Relaxed surfaces of Ti3SnN2 (P63/mmc)

Miller indices refer to the conventional cell with roughly a = 3.0 Å, c = 18.5 Å. A slab's termination, or an adsorbate's site, needn't be the most stable one. Unless it was free, the lattice is the bulk crystal's, which may come from another functional.

A (10-12) slab (20 N, 10 Sn and 30 Ti atoms), relaxed in PBEsol:
60
Lattice="3.0452 0 0 0 19.2128 0 0 0 29.4924" pbc="T T F"
Ti 1.523 6.309 7.679
Sn 1.523 3.574 7.868
N 0 7.224 8.539
Ti 0 1.145 8.874
N 1.523 19.108 9.217
Ti 1.523 7.974 9.826
Ti 0 5.586 9.928
Ti 0 17.823 9.919
N 1.523 16.366 10.248
Sn 1.523 12.65 10.499
N 0 9.014 10.847
Ti 0 15.159 10.769
Sn 0 3.013 10.856
N 1.523 6.421 11.099
Ti 1.523 0.563 11.275
N 0 18.472 11.829
Ti 1.523 9.827 11.864
Ti 0 7.367 12.271
Ti 1.523 17.077 12.326
Ti 1.523 4.923 12.461
N 0 15.649 12.717
Sn 0 11.906 13.201
Ti 1.523 14.325 13.231
N 1.523 8.367 13.349
Sn 1.523 2.268 13.567
N 0 5.731 13.619
Ti 0 19.053 13.779
N 1.523 17.752 14.315
Ti 0 9.182 14.49
Ti 1.523 6.71 14.746
Ti 0 16.317 14.746
Ti 0 4.238 15.002
N 1.523 14.882 15.177
Ti 0 13.58 15.714
N 0 7.69 15.874
Sn 1.523 11.153 15.925
N 1.523 5.054 16.143
Sn 0 1.515 16.291
Ti 1.523 18.309 16.261
N 0 16.985 16.776
Ti 1.523 8.498 17.032
Ti 0 6.054 17.222
Ti 1.523 15.556 17.166
Ti 1.523 3.594 17.628
N 0 14.162 17.663
Ti 1.523 12.858 18.217
N 1.523 6.999 18.393
N 0 4.407 18.645
Sn 0 10.407 18.636
Ti 0 17.475 18.723
Sn 1.523 0.771 18.993
N 1.523 16.268 19.244
Ti 0 7.834 19.565
Ti 0 14.811 19.573
Ti 1.523 5.447 19.667
N 1.523 13.525 20.276
Ti 0 12.275 20.619
N 0 6.197 20.953
Sn 1.523 9.846 21.624
Ti 1.523 7.112 21.813

A (0001) slab (8 N, 4 Sn and 12 Ti atoms), relaxed in PBEsol:
24
Lattice="3.0452 0 0 0 5.2745 0 0 0 33.1746" pbc="T T F"
Sn 0 0.6 7.367
Ti 0 3.444 9.682
Ti 1.523 0.819 9.777
N 1.523 4.315 10.725
N 0 1.73 10.784
Ti 1.523 2.595 11.996
Ti 0 5.215 11.992
N 1.523 0.827 13.214
N 0 3.465 13.213
Ti 0 1.71 14.28
Ti 1.523 4.346 14.275
Sn 1.523 2.589 16.586
Sn 0 5.226 16.588
Ti 0 1.709 18.899
Ti 1.523 4.347 18.894
N 1.523 0.828 19.961
N 0 3.464 19.961
Ti 1.523 2.577 21.183
Ti 0 5.232 21.179
N 1.523 4.367 22.39
N 0 1.678 22.45
Ti 0 3.456 23.398
Ti 1.523 0.807 23.493
Sn 1.523 3.237 25.808

A (10-10) slab (16 N, 8 Sn and 24 Ti atoms), relaxed in PBEsol with the first 24 atoms held:
48
Lattice="3.0452 0 0 0 18.4746 0 0 0 27.8862" pbc="T T F"
N 1.523 1.219 11.745
N 1.523 8.018 11.745
Ti 1.523 11.546 11.745
Ti 1.523 16.166 11.745
Ti 0 0 12.624
Sn 0 4.619 12.624
Ti 0 9.237 12.624
Sn 0 13.856 12.624
Ti 1.523 2.309 13.504
Ti 1.523 6.929 13.504
N 1.523 10.457 13.504
N 1.523 17.255 13.504
N 0 1.219 14.383
N 0 8.018 14.383
Ti 0 11.546 14.383
Ti 0 16.166 14.383
Ti 1.523 0 15.262
Sn 1.523 4.619 15.262
Ti 1.523 9.237 15.262
Sn 1.523 13.856 15.262
Ti 0 2.309 16.141
Ti 0 6.929 16.141
N 0 10.457 16.141
N 0 17.255 16.141
Sn 0 4.619 7.13
Ti 1.523 2.266 8.429
Ti 1.523 6.972 8.429
N 0 1.134 9.107
N 0 8.104 9.107
Sn 1.523 4.619 9.885
Ti 1.523 0.041 10.133
Ti 1.523 9.196 10.133
Ti 0 2.339 10.891
Ti 0 6.899 10.891
N 0 10.519 10.87
N 0 17.193 10.87
N 1.523 1.281 17.016
N 1.523 7.956 17.016
Ti 1.523 11.576 16.995
Ti 1.523 16.136 16.995
Ti 0 9.279 17.753
Ti 0 18.433 17.753
Sn 0 13.856 18.002
N 1.523 10.371 18.779
N 1.523 17.341 18.779
Ti 0 11.503 19.457
Ti 0 16.209 19.457
Sn 1.523 13.856 20.756

A (10-18) slab (24 N, 12 Sn and 36 Ti atoms), relaxed in PBEsol:
72
Lattice="3.0452 0 0 0 28.0434 0 0 0 24.5463" pbc="T T F"
Sn 0 9.469 7.441
Ti 0 5.884 7.475
Ti 0 13.283 7.549
Sn 0 23.658 7.47
N 1.523 14.56 7.62
N 0 4.042 7.826
Ti 0 16.007 8.116
N 1.523 17.469 8.178
N 0 0.069 8.447
Ti 0 2.061 8.376
Ti 0 18.725 8.534
Ti 0 26.224 8.675
Ti 1.523 4.259 9.147
Ti 1.523 11.286 9.097
Sn 1.523 21.321 9.063
Sn 1.523 7.318 9.409
N 0 12.662 9.404
N 1.523 2.261 9.662
Ti 1.523 14.1 9.798
Ti 1.523 0.194 9.917
N 1.523 26.126 9.985
N 0 15.557 10.099
Ti 1.523 24.07 10.146
Ti 1.523 16.951 10.279
Ti 0 9.329 10.756
N 1.523 10.703 11.045
Ti 0 2.324 11.065
Sn 0 19.257 11.201
N 0 0.304 11.422
Sn 0 5.224 11.394
Ti 0 12.145 11.433
N 0 24.097 11.527
Ti 0 26.227 11.512
Ti 0 22.04 11.721
N 1.523 13.603 11.834
Ti 0 14.986 12.055
Ti 1.523 7.371 12.491
N 0 8.755 12.712
Ti 1.523 0.318 12.826
Ti 1.523 24.174 13.034
N 1.523 26.304 13.02
Ti 1.523 10.212 13.113
N 1.523 22.053 13.125
Sn 1.523 17.134 13.153
Sn 1.523 3.1 13.345
N 0 11.655 13.501
Ti 1.523 20.034 13.481
Ti 1.523 13.028 13.79
Ti 0 5.407 14.267
N 1.523 6.8 14.448
Ti 0 26.331 14.4
Ti 0 22.163 14.629
N 0 24.275 14.561
Ti 0 8.257 14.748
N 0 20.097 14.884
N 1.523 9.695 15.143
Sn 0 15.04 15.137
Ti 0 11.072 15.45
Ti 0 18.099 15.399
Sn 0 1.036 15.484
Ti 1.523 24.177 15.872
Ti 1.523 3.633 16.012
N 1.523 22.289 16.099
Ti 1.523 20.297 16.171
N 0 4.889 16.369
Ti 1.523 6.351 16.43
N 1.523 18.316 16.72
N 0 7.797 16.926
Ti 1.523 9.074 16.997
Sn 1.523 12.888 17.105
Ti 1.523 16.473 17.071
Sn 1.523 26.743 17.076

A (10-11) slab (16 N, 8 Sn and 24 Ti atoms), relaxed in PBEsol with the first 21 atoms held:
48
Lattice="3.0452 0 0 1.5226 18.6619 0 0 0 27.8625" pbc="T T F"
N 3.045 9.855 11.656
Ti 1.523 17.917 11.919
N 1.523 7.316 12.182
Sn 3.045 3.827 12.572
N 3.045 16.585 12.617
Ti 1.523 10.809 12.68
Ti 1.523 1.416 13.115
Ti 3.045 8.399 13.224
Ti 1.523 15.383 13.333
N 3.045 0.213 13.832
Ti 1.523 5.99 13.768
Sn 3.045 12.972 13.877
N 1.523 9.482 14.267
Ti 3.045 17.544 14.53
N 3.045 6.944 14.792
Sn 1.523 3.454 15.182
N 1.523 16.212 15.228
Ti 3.045 10.436 15.291
Ti 3.045 1.043 15.726
Ti 1.523 8.027 15.835
Ti 3.045 15.01 15.944
Sn 3.045 4.609 7.126
Ti 1.523 2.11 8.086
N 3.045 0.898 8.595
Ti 1.523 6.743 8.747
Ti 3.045 18.35 9.456
N 3.045 7.761 9.574
Sn 1.523 4.215 9.86
N 1.523 16.94 10
Ti 3.045 1.82 10.543
Ti 1.523 8.708 10.748
Ti 3.045 15.83 10.734
Sn 1.523 13.334 11.003
Ti 3.045 6.321 11.175
N 1.523 0.585 11.252
Ti 3.045 5.674 16.353
N 3.045 18.58 16.449
Sn 1.523 12.584 16.659
N 3.045 9.123 16.832
Ti 1.523 17.171 16.996
N 1.523 6.522 17.374
Ti 1.523 10.107 17.884
N 3.045 15.964 17.871
Ti 3.045 7.716 18.271
Ti 1.523 14.752 18.365
N 1.523 8.63 19.449
Sn 3.045 12.383 19.652
Ti 3.045 9.667 20.178

A (20-23) slab (32 N, 16 Sn and 48 Ti atoms), relaxed in PBEsol with the first 46 atoms held:
96
Lattice="3.0452 0 0 1.5226 37.7867 0 0 0 28.1847" pbc="T T F"
Ti 1.523 20.138 11.594
Ti 1.523 29.539 11.809
Sn 1.523 12.997 11.863
N 3.045 9.489 12.011
N 3.045 35.306 12.145
N 3.045 18.889 12.226
Ti 3.045 27.098 12.185
N 1.523 6.92 12.36
Sn 3.045 3.412 12.508
Ti 1.523 24.656 12.561
Ti 1.523 17.513 12.83
Ti 1.523 34.057 12.776
Ti 1.523 0.969 12.883
Ti 1.523 10.37 13.098
Sn 3.045 31.614 13.152
N 1.523 28.106 13.3
N 3.045 16.137 13.434
Ti 3.045 7.928 13.475
N 1.523 37.507 13.515
N 3.045 25.537 13.649
Sn 1.523 22.029 13.797
Ti 1.523 5.487 13.851
Ti 1.523 14.887 14.066
Ti 3.045 36.13 14.119
Ti 3.045 19.586 14.173
Sn 3.045 12.444 14.442
Ti 3.045 28.987 14.388
N 1.523 8.936 14.59
N 1.523 34.754 14.724
N 1.523 18.337 14.804
Ti 1.523 26.545 14.764
N 3.045 6.368 14.938
Sn 1.523 2.86 15.086
Ti 3.045 24.104 15.14
Ti 3.045 16.961 15.409
Ti 3.045 33.505 15.355
Ti 3.045 0.417 15.462
Ti 3.045 9.817 15.677
Sn 1.523 31.062 15.731
N 3.045 27.554 15.879
N 1.523 15.584 16.013
Ti 1.523 7.376 16.053
N 3.045 36.954 16.094
N 1.523 24.985 16.228
Ti 3.045 4.935 16.43
Sn 3.045 21.477 16.376
Sn 3.045 4.562 7.133
Ti 1.523 25.779 7.747
Ti 1.523 2.002 7.925
Sn 1.523 23.031 8.069
N 3.045 0.761 8.353
N 3.045 26.76 8.547
Ti 1.523 6.584 8.894
Ti 3.045 37.288 9.14
Ti 3.045 20.577 9.191
N 1.523 19.333 9.599
N 1.523 35.852 9.589
Sn 1.523 3.987 9.831
N 3.045 7.543 9.788
Ti 1.523 27.599 9.791
Ti 3.045 25.172 9.997
Ti 3.045 34.692 10.226
Sn 1.523 32.182 10.299
Ti 3.045 1.554 10.356
Ti 3.045 18.08 10.385
N 1.523 16.631 10.849
N 3.045 28.688 10.778
N 1.523 0.268 10.984
Ti 1.523 8.405 11.027
Sn 3.045 22.614 11.043
N 1.523 26.081 11.114
Ti 3.045 5.996 11.287
Ti 3.045 15.499 11.52
Ti 1.523 36.696 11.612
Ti 3.045 14.307 16.625
Ti 1.523 35.558 16.555
Ti 1.523 18.973 16.72
Ti 1.523 28.515 16.948
N 3.045 8.39 17.123
Sn 1.523 11.849 17.197
Ti 3.045 26.062 17.185
N 3.045 34.284 17.344
N 3.045 17.835 17.388
N 1.523 5.743 17.485
Ti 1.523 33.031 17.719
Ti 1.523 16.383 17.846
Ti 1.523 9.291 18.239
N 1.523 26.934 18.418
Ti 3.045 6.876 18.455
N 3.045 15.125 18.625
Sn 3.045 30.625 18.795
Ti 1.523 13.886 19.038
Ti 3.045 27.905 19.22
N 1.523 7.708 19.695
Sn 3.045 11.439 20.168
Ti 3.045 8.692 20.495

A (10-14) slab (20 N, 10 Sn and 30 Ti atoms), relaxed in PBEsol:
60
Lattice="3.0452 0 0 0 21.2742 0 0 0 25.7051" pbc="T T F"
N 1.523 8.444 7.505
Sn 0 1.437 7.802
Sn 0 12.185 7.876
Ti 0 4.217 8.027
Ti 1.523 20.073 8.119
N 0 18.774 8.151
Ti 1.523 6.725 8.371
Ti 0 9.108 8.397
N 0 15.858 8.504
Ti 1.523 17.355 8.526
Ti 1.523 14.559 8.722
N 1.523 4.72 9.194
N 0 7.341 9.616
Ti 1.523 2.923 10.23
Sn 1.523 10.797 10.325
Ti 0 18.947 10.303
Sn 1.523 0.172 10.483
N 1.523 17.535 10.529
Ti 0 5.378 10.57
N 1.523 14.572 10.725
Ti 0 16.058 10.687
Ti 1.523 7.839 10.926
Ti 0 13.158 10.915
N 0 3.454 11.5
N 1.523 6.034 11.927
Ti 0 1.64 12.495
Ti 1.523 17.64 12.557
Sn 0 9.411 12.782
N 0 16.24 12.775
Ti 1.523 4.099 12.853
N 0 13.232 12.93
Ti 1.523 14.736 12.853
Sn 0 20.06 12.923
Ti 1.523 11.832 13.148
Ti 0 6.557 13.21
N 1.523 2.164 13.778
N 0 4.743 14.205
Ti 1.523 0.358 14.779
Ti 0 16.314 14.79
Ti 0 13.413 15.018
N 1.523 14.9 14.98
Ti 0 2.82 15.135
Sn 1.523 8.025 15.222
N 1.523 11.936 15.176
Ti 0 10.524 15.402
Sn 1.523 18.674 15.38
Ti 1.523 5.274 15.475
N 0 0.857 16.089
N 1.523 3.477 16.511
Ti 1.523 14.913 16.983
Ti 1.523 12.117 17.179
N 0 13.614 17.201
Ti 1.523 1.473 17.334
Ti 0 20.363 17.308
Ti 1.523 9.398 17.586
N 0 10.697 17.554
Ti 0 3.98 17.678
Sn 0 17.287 17.829
Sn 0 6.76 17.903
N 1.523 21.028 18.2
